Relaxed structures from a DFT study of these cases:
- an N dangling bond (backed by two Si) with added H near the interface of SiO2 on Si3N4 (model 2)
- an N dangling bond (backed by two Si) near the interface of SiO2 on Si3N4 (model 2)

They can include metastable forms and reference structures, such as a clean host or a free molecule. Learned potentials proposed many of the starting structures, and made any amorphous part.

A periodic cell (H16N81O72Si94, charge +1), relaxed in r2SCAN:
263
Lattice="11.3 0 0 0 11.3 0 -0.2279 0.9257 25.4412" pbc="T T T"
Si 1.529 0.639 0.124
O 9.863 2.137 0.095
O 10.465 9.253 0.113
O 3.053 3.458 0.167
H 6.385 5.026 0.257
H 2.358 8.776 0.722
N 7.239 5.188 0.776
O 10.656 6.554 0.811
Si 8.706 1.281 0.877
N 2.045 5.857 0.928
H 7.602 9.03 0.886
O 2.923 0.943 0.95
N 0.349 0.142 1.246
N 6.981 8.315 1.229
N 7.337 2.348 1.347
Si 0.209 9.689 1.28
Si 3.078 2.474 1.471
N 9.591 4.233 1.547
N 1.789 9.054 1.511
Si 7.315 6.65 1.648
Si 7.883 3.945 1.794
H 5.665 0.426 1.905
Si 10.175 5.756 2.148
N 1.562 2.986 2.234
Si 1.752 4.807 2.194
Si 6.005 1.777 2.39
N 9.216 0.846 2.497
N 4.479 2.719 2.49
N 5.868 6.686 2.531
Si 5.866 8.376 2.536
N 8.728 6.518 2.744
Si 10.802 0.189 2.757
N 10.789 9.768 2.829
N 4.296 8.908 2.946
N 0.37 5.565 3.046
H 5.295 6.023 3.014
Si 2.644 9.26 2.998
H 10.092 9.146 3.208
H 2.554 0.337 3.296
N 7.49 4.258 3.489
N 2.769 4.872 3.586
N 2.784 10.817 3.832
Si 1.1 2.446 3.877
Si 3.797 3.507 3.941
Si 8.456 1.222 3.997
N 6.79 1.735 3.969
N 0.274 0.937 4.111
N 6.46 8.942 4.106
Si 8.161 5.679 4.162
N 1.938 8.239 4.198
H 0.957 8.494 4.306
Si 1.255 5.09 4.497
N 2.648 2.407 4.615
Si 4.806 8.789 4.62
Si 6.711 3.329 4.72
N 0.331 3.665 4.855
N 9.182 2.445 5.056
N 5.054 3.754 5.075
N 9.56 5.466 5.197
N 7.014 6.428 5.211
N 4.25 7.203 5.199
N 8.844 11.263 5.188
Si 7.313 8.133 5.334
Si 2.595 7.409 5.532
N 8.996 8.238 5.523
Si 3.34 11.127 5.472
Si 10.07 3.849 5.614
Si 0.412 0.26 5.779
N 1.775 5.898 5.838
N 4.242 9.773 5.872
N 11.199 9.898 5.928
Si 9.456 9.84 5.959
Si 5.543 6.7 6.149
N 4.27 1.105 6.217
N 1.966 0.491 6.349
Si 9.206 1.26 6.297
Si 2.832 2.024 6.264
N 7.37 3.786 6.274
Si 9.566 6.787 6.382
N 6.248 8.225 6.712
Si 4.853 3.859 6.831
N 10.77 1.165 6.915
N 2.068 8.029 7.081
N 3.188 3.473 7.172
N 11.015 7.213 7.157
Si 0.522 8.81 7.152
Si 5.327 9.573 7.244
N 5.474 5.45 7.304
N 10.177 3.811 7.417
Si 7.218 5.174 7.384
Si 1.262 6.455 7.351
N 8.797 10.027 7.532
N 6.141 11.058 7.491
Si 5.034 1.059 7.734
N 8.208 1.431 7.655
N 8.585 6.177 7.656
N 5.638 2.647 7.825
Si 7.312 2.842 7.762
Si 10.841 2.368 8.142
Si 7.697 11.153 8.145
H 9.097 9.344 8.218
N 1.137 2.639 8.633
Si 2.367 3.797 8.631
Si 9.291 4.843 8.586
N 0.121 9.526 8.618
H 11.152 10.501 8.583
N 1.819 5.477 8.685
N 7.721 4.14 8.763
N 4.632 9.359 8.752
H 4.162 8.464 8.962
N 4.276 0.801 9.296
H 7.697 10.99 9.566
N 10.365 1.907 9.826
N 10.107 5.253 10.022
Si 4.506 10.518 9.979
N 3.227 3.429 10.148
Si 2.207 6.403 10.081
N 3.701 7.267 10.069
Si 0.023 8.829 10.17
Si 0.726 2.157 10.251
H 4.575 6.825 10.324
N 1.362 7.837 10.417
Si 3.581 1.774 10.539
N 9.756 8.119 10.595
H 7.072 8.425 10.592
N 1.956 1.146 10.801
N 3.081 10.07 10.934
Si 9.641 6.515 11.075
Si 2.898 8.402 11.123
N 7.845 1.577 11.234
N 0.72 3.524 11.249
N 0.229 10.18 11.166
N 5.76 10.716 11.17
Si 9.502 1.995 11.381
H 7.24 2.373 11.409
Si 8.271 8.671 11.389
N 8.608 10.344 11.443
Si 2.3 3.978 11.536
Si 10.714 4.514 11.527
N 2.252 5.625 11.607
O 8.063 6.314 11.613
Si 1.718 10.959 11.563
Si 7.292 11.358 11.758
Si 10.147 10.644 12.031
N 4.423 1.618 12.119
N 9.523 3.511 12.188
N 10.452 0.994 12.42
O 4.641 5.365 12.421
N 10.729 6.046 12.354
Si 5.11 11.373 12.615
N 3.25 7.874 12.706
O 7.044 3.935 12.95
Si 3.27 6.192 12.859
O 2.675 3.382 12.978
N 8.176 8.26 13.106
Si 7.811 6.586 13.267
N 1.562 11.222 13.303
Si 5.739 4.761 13.441
H 3.589 8.521 13.403
N 6.644 11.405 13.4
Si 3.93 2.546 13.521
O 4.067 10.517 13.482
Si 8.579 3.898 13.551
N 10.3 10.164 13.674
Si -0.046 11.592 13.83
O 6.373 6.194 13.944
N 8.876 5.501 14.124
Si 10.412 6.284 14.076
O 4.95 3.588 14.257
Si 9.183 9.058 14.287
Si 2.901 11.28 14.33
O 2.896 5.766 14.373
O 3.466 1.48 14.632
O 8.77 2.795 14.73
O 10.097 7.761 14.734
O 0.324 5.69 14.955
Si 6.928 11.004 15.058
O 0.087 0.916 15.285
O 8.173 9.93 15.259
Si 1.82 5.552 15.566
O 5.606 10.316 15.712
O 2.879 10.532 15.752
O 7.139 1.098 15.894
Si 8.282 2.21 16.177
O 1.884 4.05 16.165
Si 4.252 10.134 16.565
O 2.175 6.65 16.698
Si 10.974 0.877 16.86
O 9.427 1.334 16.933
O 4.048 8.582 16.928
O 7.826 3.511 17.057
O 3.038 2.013 17.329
Si 1.794 3.029 17.415
O 9.009 5.961 17.406
O 0.472 2.11 17.506
O 10.671 8.085 17.535
O 0.058 10.711 17.48
Si 2.957 7.662 17.694
Si 7.895 4.879 17.948
O 4.332 11.059 17.884
O 6.402 5.548 18.061
Si 0.247 9.268 18.249
Si 10.105 6.764 18.308
O 1.799 8.68 18.324
Si 3.76 1.137 18.47
O 0.093 5.862 18.742
O 3.939 6.765 18.669
O 1.815 3.87 18.788
O 4.956 2.057 19.049
Si 5.26 5.939 19.177
O 8.473 4.55 19.422
O 2.706 0.821 19.68
Si 0.84 4.774 19.699
O 9.4 7.289 19.68
O 10.861 9.465 19.731
O 4.699 4.566 19.836
O 8.777 2.1 20.106
Si 4.952 3.06 20.322
O 10.928 3.857 20.319
Si 9.323 3.629 20.434
O 6.03 6.739 20.373
Si 9.873 8.511 20.63
O 1.878 5.442 20.752
O 6.434 11.739 20.774
Si 7.479 1.668 20.983
O 6.43 2.933 20.998
Si 2.935 1.147 21.254
O 3.737 2.583 21.321
O 8.528 9.183 21.251
O 8.901 3.995 21.949
O 10.77 7.949 21.86
O 3.965 11.333 21.857
Si 5.914 6.503 21.98
O 1.518 1.112 22.051
Si 2.666 6.039 22.055
Si 5.554 11.302 22.106
O 4.287 6.266 22.19
O 2.099 7.546 22.177
O 8.16 1.302 22.422
O 6.089 9.832 22.384
Si 7.516 9.097 22.531
O 1.102 9.922 22.545
O 6.609 5.181 22.576
O 6.892 7.602 22.723
Si 0.808 8.349 22.673
Si 7.895 4.412 23.146
Si 0.786 11.393 23.102
O 2.174 5.038 23.235
O 5.863 0.915 23.44
O 10.475 11.541 23.371
O 8.367 9.812 23.75
Si 7.32 1.558 23.785
O 7.228 3.154 23.939
O 8.831 5.183 24.222
O 0.589 7.998 24.224
Si 9.341 10.952 24.424
O 1.052 2.83 24.558
Si 1.541 4.385 24.555
O 1.501 11.599 24.559
N 0.117 5.273 24.98
N 8.235 12.196 25.115
Si 9.851 4.668 25.391
Si 0.425 6.947 25.411

A periodic cell (H16N81O72Si94, charge +3), relaxed in r2SCAN:
263
Lattice="11.3 0 0 0 11.3 0 -0.2279 0.9257 25.4412" pbc="T T T"
Si 1.536 0.643 0.103
O 9.875 2.133 0.105
H 6.526 5.039 0.08
O 10.466 9.261 0.102
O 3.02 3.524 0.212
H 2.372 8.818 0.696
N 7.23 5.198 0.789
O 10.622 6.572 0.795
H 7.516 9.03 0.752
O 2.945 0.947 0.917
Si 8.706 1.268 0.86
N 1.98 5.905 0.985
N 0.369 0.149 1.245
N 6.974 8.322 1.221
N 7.336 2.341 1.345
Si 0.212 9.696 1.258
Si 3.084 2.466 1.46
N 9.574 4.239 1.534
N 1.792 9.051 1.493
Si 7.325 6.668 1.637
Si 7.87 3.933 1.788
H 5.671 0.408 1.908
Si 10.154 5.761 2.122
N 1.558 2.948 2.232
Si 1.749 4.743 2.17
Si 6.009 1.762 2.383
N 9.222 0.843 2.49
N 4.475 2.697 2.494
Si 5.867 8.404 2.528
N 5.893 6.706 2.559
Si 10.809 0.184 2.746
N 8.725 6.525 2.74
N 10.802 9.765 2.818
N 4.291 8.921 2.935
N 0.37 5.53 3.01
H 5.306 6.036 3.018
Si 2.631 9.264 2.986
H 2.836 0.335 3.197
H 10.084 9.151 3.17
N 7.483 4.263 3.48
N 2.773 4.855 3.557
N 2.798 10.836 3.814
Si 1.105 2.424 3.871
Si 3.799 3.495 3.939
Si 8.458 1.214 3.984
N 6.794 1.731 3.966
N 0.268 0.931 4.118
N 6.454 8.948 4.102
Si 8.158 5.683 4.156
N 1.933 8.265 4.2
H 0.958 8.537 4.322
Si 1.283 5.092 4.478
N 2.643 2.409 4.629
Si 4.797 8.795 4.615
Si 6.708 3.322 4.71
N 0.328 3.681 4.816
N 9.18 2.453 5.054
N 5.054 3.749 5.074
N 9.559 5.468 5.19
N 7.014 6.43 5.206
N 4.248 7.205 5.183
N 8.845 11.266 5.187
Si 7.312 8.137 5.332
Si 2.594 7.422 5.523
N 8.994 8.24 5.516
Si 3.337 11.127 5.472
Si 10.075 3.859 5.61
Si 0.413 0.256 5.781
N 1.781 5.902 5.821
N 4.237 9.772 5.876
N 11.2 9.897 5.929
Si 9.457 9.84 5.953
Si 5.541 6.699 6.138
N 4.266 1.104 6.226
Si 9.205 1.259 6.297
Si 2.826 2.022 6.275
N 7.374 3.777 6.267
N 1.968 0.481 6.354
Si 9.567 6.792 6.375
N 6.243 8.223 6.707
Si 4.849 3.859 6.828
N 10.772 1.174 6.909
N 2.071 8.028 7.078
Si 0.525 8.809 7.149
N 3.189 3.472 7.177
N 11.018 7.212 7.151
Si 5.323 9.567 7.245
N 5.479 5.447 7.294
Si 1.265 6.453 7.338
N 10.188 3.817 7.412
Si 7.222 5.178 7.38
N 8.8 10.025 7.528
N 6.137 11.054 7.5
Si 5.037 1.059 7.739
N 8.209 1.427 7.657
N 8.589 6.18 7.651
N 5.642 2.648 7.821
Si 7.318 2.839 7.764
Si 10.843 2.37 8.141
Si 7.7 11.146 8.148
H 9.092 9.333 8.209
N 1.139 2.64 8.635
Si 2.369 3.8 8.634
Si 9.299 4.85 8.58
N 0.123 9.528 8.616
H 11.167 10.506 8.582
N 1.821 5.48 8.676
N 7.73 4.141 8.756
N 4.633 9.355 8.758
H 4.148 8.468 8.958
N 4.279 0.806 9.302
H 7.697 10.975 9.569
N 10.365 1.909 9.826
N 10.112 5.257 10.025
Si 4.506 10.519 9.984
Si 2.205 6.407 10.069
N 3.704 7.26 10.088
N 3.225 3.439 10.152
Si 0.025 8.834 10.168
Si 0.728 2.156 10.251
H 4.594 6.829 10.31
N 1.372 7.844 10.404
Si 3.587 1.785 10.551
N 9.764 8.126 10.597
H 7.079 8.443 10.577
N 1.962 1.149 10.803
N 3.083 10.072 10.934
Si 9.639 6.522 11.072
Si 2.897 8.407 11.134
N 7.842 1.584 11.247
N 0.236 10.181 11.169
N 5.761 10.732 11.168
N 0.717 3.522 11.256
Si 9.499 2.002 11.377
H 7.235 2.379 11.425
Si 8.273 8.68 11.386
N 8.614 10.355 11.441
Si 2.3 3.978 11.545
Si 10.708 4.51 11.529
N 2.234 5.635 11.602
O 8.062 6.334 11.601
Si 1.726 10.963 11.573
Si 7.292 11.361 11.767
Si 10.155 10.651 12.024
N 4.425 1.633 12.123
N 9.515 3.515 12.185
N 10.457 1.001 12.418
O 4.617 5.383 12.425
N 10.723 6.041 12.364
Si 5.104 11.387 12.62
N 3.225 7.885 12.718
O 7.035 3.955 12.934
Si 3.249 6.204 12.882
O 2.67 3.388 12.984
N 8.172 8.275 13.101
Si 7.8 6.604 13.255
N 1.558 11.226 13.308
Si 5.728 4.774 13.438
H 3.556 8.531 13.42
N 6.642 11.403 13.4
Si 3.928 2.556 13.534
O 4.058 10.526 13.472
Si 8.564 3.899 13.55
N 10.289 10.182 13.673
Si -0.041 11.608 13.844
O 6.369 6.207 13.931
N 8.878 5.517 14.096
Si 10.416 6.297 14.1
O 4.948 3.602 14.256
Si 9.167 9.068 14.295
Si 2.903 11.282 14.345
O 2.87 5.767 14.38
O 3.468 1.483 14.633
O 8.756 2.805 14.725
O 10.097 7.782 14.727
O 0.316 5.697 14.972
Si 6.916 11.014 15.076
O 0.085 0.926 15.293
O 8.17 9.946 15.257
Si 1.812 5.551 15.596
O 5.595 10.316 15.704
O 2.877 10.527 15.754
O 7.125 1.115 15.884
Si 8.274 2.222 16.185
O 1.873 4.043 16.168
Si 4.249 10.13 16.58
O 2.176 6.651 16.712
Si 10.966 0.879 16.877
O 9.416 1.333 16.923
O 4.046 8.579 16.931
O 7.821 3.525 17.051
O 3.028 2.005 17.325
Si 1.789 3.024 17.427
O 9.009 5.963 17.402
O 0.458 2.115 17.517
O 10.671 8.084 17.536
O 0.048 10.709 17.478
Si 2.957 7.667 17.712
O 4.338 11.066 17.884
Si 7.891 4.889 17.955
O 6.399 5.557 18.061
Si 10.104 6.764 18.313
O 1.798 8.687 18.329
Si 0.243 9.268 18.255
Si 3.759 1.143 18.472
O 0.091 5.859 18.745
O 3.937 6.774 18.686
O 1.817 3.87 18.793
O 4.952 2.069 19.046
Si 5.262 5.946 19.184
O 8.471 4.549 19.423
O 2.704 0.825 19.678
Si 0.835 4.77 19.702
O 9.396 7.288 19.683
O 10.856 9.465 19.736
O 4.702 4.574 19.847
O 8.771 2.096 20.104
Si 4.95 3.066 20.325
O 10.925 3.851 20.32
Si 9.321 3.624 20.43
O 6.04 6.743 20.377
Si 9.862 8.512 20.63
O 1.872 5.432 20.762
O 6.42 11.737 20.775
Si 7.471 1.662 20.977
O 6.428 2.932 21.005
Si 2.931 1.154 21.251
O 3.735 2.588 21.323
O 8.519 9.187 21.251
O 8.901 3.994 21.949
O 10.755 7.954 21.869
O 3.95 11.335 21.863
O 1.511 1.128 22.047
Si 2.67 6.053 22.041
Si 5.913 6.508 21.98
Si 5.539 11.299 22.105
O 4.286 6.278 22.191
O 2.097 7.557 22.155
O 8.151 1.296 22.42
O 6.077 9.831 22.391
Si 7.505 9.097 22.526
O 1.096 9.929 22.535
O 6.596 5.183 22.593
O 6.889 7.601 22.737
Si 0.807 8.357 22.651
Si 7.885 4.403 23.132
Si 0.778 11.402 23.081
O 2.183 5.074 23.252
O 5.852 0.911 23.445
O 10.469 11.55 23.363
Si 7.307 1.554 23.776
O 8.357 9.808 23.756
O 7.231 3.15 23.949
O 8.813 5.178 24.226
O 0.612 8.002 24.215
Si 9.336 10.953 24.405
Si 1.538 4.405 24.546
O 1.49 11.602 24.548
O 1.067 2.85 24.559
N 0.111 5.285 24.992
N 8.228 12.192 25.111
Si 9.843 4.66 25.373
Si 0.386 6.967 25.392

A periodic cell (H16N81O72Si94, net moment 1 μB), relaxed in r2SCAN:
263
Lattice="11.3 0 0 0 11.3 0 -0.2279 0.9257 25.4412" pbc="T T T"
Si 1.528 0.646 0.131
O 9.858 2.136 0.083
O 10.485 9.256 0.112
O 3.04 3.476 0.16
H 6.324 5.026 0.362
H 2.396 8.885 0.708
N 7.246 5.178 0.755
O 10.671 6.548 0.814
O 2.928 0.963 0.936
Si 8.709 1.287 0.891
N 2.068 5.825 0.884
H 7.653 9.012 0.966
N 0.344 0.151 1.24
N 6.989 8.3 1.225
N 7.341 2.349 1.345
Si 0.228 9.695 1.29
Si 3.076 2.492 1.474
N 1.808 9.068 1.51
N 9.601 4.228 1.551
Si 7.316 6.631 1.651
Si 7.891 3.952 1.791
H 5.659 0.439 1.903
N 1.556 2.993 2.228
Si 1.737 4.811 2.219
Si 10.192 5.749 2.168
Si 6.006 1.786 2.393
N 9.219 0.847 2.499
N 4.482 2.739 2.478
N 5.873 6.666 2.526
Si 5.87 8.351 2.537
N 8.739 6.514 2.744
Si 10.808 0.195 2.765
N 10.796 9.775 2.827
N 4.31 8.901 2.928
N 0.388 5.59 3.038
H 5.303 6.009 3.021
Si 2.668 9.287 3.004
H 10.127 9.138 3.23
H 2.67 0.362 3.26
N 7.497 4.258 3.489
N 2.765 4.878 3.589
N 2.802 10.84 3.822
Si 1.101 2.448 3.892
Si 3.796 3.518 3.942
Si 8.457 1.231 4.002
N 6.79 1.742 3.967
N 0.27 0.943 4.114
N 6.467 8.936 4.105
Si 8.165 5.681 4.164
N 1.955 8.276 4.206
H 0.992 8.575 4.346
Si 1.232 5.091 4.497
N 2.661 2.403 4.601
Si 4.806 8.799 4.603
Si 6.717 3.338 4.726
N 0.341 3.653 4.884
N 9.184 2.446 5.052
N 5.056 3.76 5.071
N 9.568 5.467 5.197
N 7.02 6.426 5.224
N 4.253 7.212 5.199
N 8.842 11.266 5.189
Si 7.312 8.133 5.338
Si 2.595 7.423 5.521
N 8.997 8.242 5.528
Si 3.339 11.136 5.455
Si 10.075 3.846 5.611
Si 0.418 0.267 5.78
N 1.768 5.911 5.827
N 4.25 9.782 5.862
N 11.197 9.904 5.931
Si 9.453 9.845 5.961
N 4.274 1.108 6.212
Si 5.539 6.708 6.154
N 1.969 0.498 6.35
Si 9.207 1.27 6.293
Si 2.839 2.026 6.25
N 7.359 3.801 6.277
Si 9.567 6.787 6.381
N 6.253 8.23 6.721
Si 4.861 3.864 6.829
N 10.766 1.163 6.921
N 2.067 8.034 7.082
Si 0.523 8.814 7.15
N 3.188 3.477 7.163
N 11.013 7.218 7.163
Si 5.324 9.58 7.232
N 5.464 5.463 7.311
Si 1.262 6.462 7.341
N 10.178 3.815 7.42
Si 7.212 5.179 7.369
N 8.794 10.033 7.535
N 6.137 11.063 7.502
N 8.204 1.441 7.649
Si 5.03 1.068 7.728
Si 7.299 2.852 7.748
N 8.585 6.18 7.657
N 5.628 2.652 7.836
Si 10.84 2.374 8.135
Si 7.695 11.165 8.139
H 9.065 9.329 8.212
N 1.133 2.646 8.636
Si 2.367 3.799 8.617
Si 9.282 4.841 8.577
N 0.126 9.534 8.618
H 11.128 10.499 8.573
N 1.816 5.48 8.68
N 4.618 9.364 8.74
N 7.715 4.144 8.762
H 4.14 8.475 8.939
N 4.266 0.802 9.295
H 7.703 11.007 9.563
N 10.364 1.907 9.829
N 10.102 5.253 10.021
Si 4.495 10.522 9.964
N 3.222 3.431 10.145
Si 2.202 6.405 10.073
N 3.692 7.272 10.065
Si 0.724 2.163 10.246
Si 0.021 8.833 10.163
H 4.573 6.835 10.301
N 1.355 7.837 10.422
Si 3.574 1.774 10.528
N 9.751 8.121 10.597
H 7.065 8.423 10.595
N 1.949 1.151 10.807
N 3.076 10.072 10.937
Si 9.637 6.514 11.068
Si 2.892 8.404 11.117
N 7.843 1.577 11.235
N 0.222 10.181 11.167
N 5.753 10.713 11.165
N 0.715 3.523 11.257
Si 9.501 1.995 11.374
H 7.234 2.375 11.379
Si 8.268 8.67 11.386
N 8.601 10.342 11.448
Si 2.295 3.979 11.529
Si 10.709 4.514 11.518
N 2.249 5.626 11.602
O 8.059 6.312 11.614
Si 1.712 10.961 11.556
Si 7.284 11.358 11.744
Si 10.141 10.643 12.031
N 4.417 1.617 12.118
N 9.52 3.511 12.186
N 10.438 0.993 12.426
O 4.642 5.368 12.42
N 10.723 6.047 12.351
Si 5.104 11.373 12.605
N 3.246 7.876 12.704
Si 3.266 6.194 12.848
O 2.676 3.391 12.976
O 7.04 3.934 12.952
N 8.171 8.258 13.106
Si 7.808 6.584 13.265
N 1.556 11.222 13.301
Si 5.736 4.761 13.44
H 3.591 8.523 13.396
N 6.638 11.404 13.395
Si 3.926 2.546 13.514
Si 8.577 3.897 13.543
O 4.066 10.52 13.486
N 10.3 10.159 13.675
Si -0.052 11.591 13.823
O 6.372 6.192 13.948
N 8.872 5.499 14.126
Si 10.407 6.283 14.067
O 4.946 3.588 14.257
Si 9.181 9.057 14.281
Si 2.896 11.285 14.323
O 2.895 5.771 14.369
O 3.457 1.486 14.631
O 8.767 2.797 14.729
O 10.09 7.758 14.735
O 0.319 5.692 14.954
Si 6.926 11.003 15.046
O 0.081 0.921 15.279
O 8.169 9.929 15.257
Si 1.818 5.555 15.554
O 5.606 10.317 15.712
O 2.875 10.539 15.75
O 7.137 1.095 15.891
Si 8.278 2.21 16.17
O 1.883 4.054 16.161
Si 4.248 10.139 16.557
O 2.172 6.65 16.694
Si 10.97 0.881 16.851
O 9.424 1.337 16.934
O 4.044 8.585 16.922
O 7.822 3.51 17.056
O 3.034 2.015 17.33
Si 1.791 3.032 17.409
O 9.007 5.963 17.4
O 0.469 2.113 17.502
O 10.669 8.088 17.528
O 0.057 10.714 17.473
Si 2.955 7.664 17.685
Si 7.895 4.88 17.943
O 4.329 11.059 17.88
O 6.402 5.551 18.058
Si 0.246 9.272 18.24
Si 10.103 6.768 18.301
O 1.797 8.681 18.318
Si 3.758 1.137 18.467
O 0.09 5.867 18.739
O 3.939 6.769 18.662
O 1.81 3.873 18.783
O 4.955 2.058 19.044
Si 5.259 5.941 19.173
O 8.476 4.555 19.417
O 2.709 0.82 19.68
Si 0.839 4.78 19.694
O 9.396 7.298 19.67
O 10.857 9.473 19.72
O 4.695 4.566 19.827
O 8.777 2.107 20.102
Si 4.952 3.062 20.315
O 10.928 3.863 20.315
Si 9.322 3.636 20.433
O 6.027 6.741 20.369
Si 9.872 8.517 20.622
O 1.881 5.449 20.742
O 6.435 11.748 20.773
Si 7.481 1.676 20.985
O 6.43 2.94 20.988
O 8.53 9.188 21.247
Si 2.938 1.147 21.255
O 3.738 2.585 21.314
O 10.778 7.952 21.841
O 8.9 4.002 21.944
O 3.972 11.337 21.856
O 1.521 1.111 22.047
Si 5.918 6.506 21.979
Si 2.667 6.041 22.052
Si 5.562 11.31 22.111
O 4.289 6.266 22.185
O 2.104 7.55 22.167
O 8.163 1.309 22.419
O 6.098 9.841 22.385
Si 7.524 9.103 22.537
O 1.106 9.926 22.544
O 6.618 5.186 22.566
O 6.895 7.609 22.712
Si 0.811 8.353 22.664
Si 0.79 11.398 23.11
Si 7.902 4.422 23.153
O 2.169 5.037 23.224
O 5.871 0.926 23.438
O 10.479 11.544 23.37
O 8.383 9.815 23.745
Si 7.331 1.563 23.791
O 7.229 3.16 23.93
O 8.849 5.19 24.214
O 0.582 7.989 24.207
Si 9.351 10.956 24.437
O 1.052 2.824 24.542
Si 1.536 4.377 24.547
O 1.511 11.607 24.558
N 0.118 5.268 24.971
N 8.243 12.2 25.114
Si 9.849 4.668 25.404
Si 0.404 6.935 25.389
